Relaxed structures: P-3m1 La2O2S(0001) on P63/mmc Sc2O2S(0001)

3 cells of La2O2S(0001) on 4 of Sc2O2S(0001), with [01-10] along [11-20]; the film is strained by +0.8% and +0.8% in the plane and −0.5% along its normal. The learned potential PET-MAD placed the film on the substrate, for up to three pairs of terminations. DFT then relaxed up to 6 Å on each side of the interface, with the rest of the substrate held and the rest of the film rigid, and the same atoms of each slab alone.

The interface (18 La, 42 O, 21 S and 24 Sc atoms), relaxed in r2SCAN+rVV10:
105
Lattice="7.0548 0 0 -3.5274 6.1096 0 0 0 51.2" pbc="T T F"
O -0.003 2.038 6.577
O 3.525 2.038 6.577
O -1.766 5.092 6.577
O 1.761 5.092 6.577
Sc 1.759 1.018 7.154
Sc 5.287 1.018 7.154
Sc -0.004 4.072 7.154
Sc 3.523 4.072 7.154
S 1.76 3.054 8.937
S 5.287 3.054 8.937
S -0.004 6.109 8.937
S 3.523 6.109 8.937
Sc 1.76 1.016 10.725
Sc 5.288 1.016 10.725
Sc -0.003 4.071 10.725
Sc 3.524 4.071 10.725
O -0.004 2.036 11.241
O 3.523 2.036 11.241
O -1.768 5.091 11.241
O 1.76 5.091 11.241
O 1.764 1.018 12.872
O 5.291 1.018 12.872
O 0 4.073 12.872
O 3.527 4.073 12.872
Sc 0 2.036 13.395
Sc 3.527 2.036 13.395
Sc -1.764 5.091 13.395
Sc 1.764 5.091 13.395
S 0 0 15.188
S 3.527 0 15.188
S -1.764 3.055 15.188
S 1.764 3.055 15.188
Sc 0 2.036 16.98
Sc 3.527 2.036 16.98
Sc -1.764 5.091 16.98
Sc 1.764 5.091 16.98
O 1.764 1.018 17.504
O 5.291 1.018 17.504
O 0 4.073 17.504
O 3.527 4.073 17.504
O 0.006 2.042 19.132
O 3.522 2.041 19.135
O -1.767 5.092 19.118
O 1.767 5.082 19.136
Sc 5.295 1.018 19.628
Sc -0.007 4.077 19.643
Sc 1.762 1.019 19.66
Sc 3.53 4.074 19.662
S 5.271 3.086 21.409
S -3.481 6.102 21.433
S -0.026 6.101 21.398
S 1.763 3.039 21.547
Sc 5.371 0.973 22.979
Sc -0.088 4.159 23.158
Sc 1.737 1.088 23.445
Sc 3.501 3.99 23.474
O 3.722 1.833 23.766
O 1.734 5.106 23.821
O -0.243 2.218 23.893
O -1.861 5.13 23.863
O 1.745 1.393 25.442
O 3.468 3.72 25.583
O 0.002 5.367 25.999
La 4.173 1.431 26.15
La 1.24 3.544 26.4
La -2.245 5.432 26.43
S -1.216 3.308 28.209
S 2.37 5.553 28.254
S 2.336 1.462 28.41
La -0.012 1.418 30.227
La 3.529 3.462 30.233
La 0.007 5.496 30.231
O 4.704 1.421 30.858
O 1.176 3.457 30.858
O -2.351 5.494 30.858
O -0.002 1.423 32.631
O 3.526 3.46 32.631
O -0.002 5.497 32.631
La 4.702 1.423 33.259
La 1.175 3.459 33.259
La -2.352 5.496 33.259
S 2.351 1.421 35.191
S -1.176 3.458 35.191
S 2.351 5.494 35.191
La 0 1.421 37.124
La 3.527 3.457 37.124
La 0 5.494 37.124
O 4.704 1.421 37.752
O 1.176 3.457 37.752
O -2.351 5.494 37.752
O -0.002 1.423 39.525
O 3.526 3.46 39.525
O -0.002 5.497 39.525
La 4.696 1.419 40.149
La 1.169 3.456 40.149
La -2.359 5.492 40.149
S 2.347 1.42 42.099
S -1.18 3.457 42.099
S 2.347 5.493 42.099
La -0.005 1.415 44.056
La 3.522 3.452 44.056
La -0.005 5.488 44.056
O 4.7 1.415 44.614
O 1.173 3.452 44.614
O -2.355 5.488 44.614

The strained slab of P-3m1 La2O2S(0001) alone (18 La, 18 O and 9 S atoms), relaxed in r2SCAN+rVV10:
45
Lattice="7.0548 0 0 -3.5274 6.1096 0 0 0 32" pbc="T T F"
O 0.008 1.43 6.607
O 3.536 3.466 6.607
O 0.008 5.503 6.607
La 4.712 1.431 7.165
La 1.184 3.467 7.165
La -2.343 5.504 7.165
S 2.36 1.43 9.1
S -1.167 3.466 9.1
S 2.36 5.503 9.1
La 0.009 1.43 11.032
La 3.536 3.466 11.032
La 0.009 5.503 11.032
O 4.713 1.429 11.664
O 1.186 3.466 11.664
O -2.342 5.502 11.664
O 0.007 1.432 13.437
O 3.535 3.469 13.437
O 0.007 5.505 13.437
La 4.712 1.431 14.064
La 1.184 3.468 14.064
La -2.343 5.505 14.064
S 2.36 1.43 15.996
S -1.167 3.467 15.996
S 2.36 5.503 15.996
La 0.009 1.429 17.929
La 3.537 3.466 17.929
La 0.009 5.502 17.929
O 4.713 1.429 18.557
O 1.186 3.466 18.557
O -2.342 5.502 18.557
O 0.007 1.432 20.33
O 3.535 3.469 20.33
O 0.007 5.505 20.33
La 4.705 1.428 20.955
La 1.178 3.464 20.955
La -2.35 5.501 20.955
S 2.356 1.429 22.904
S -1.171 3.466 22.904
S 2.356 5.502 22.904
La 0.004 1.424 24.861
La 3.532 3.461 24.861
La 0.004 5.497 24.861
O 4.709 1.424 25.419
O 1.182 3.46 25.419
O -2.346 5.497 25.419
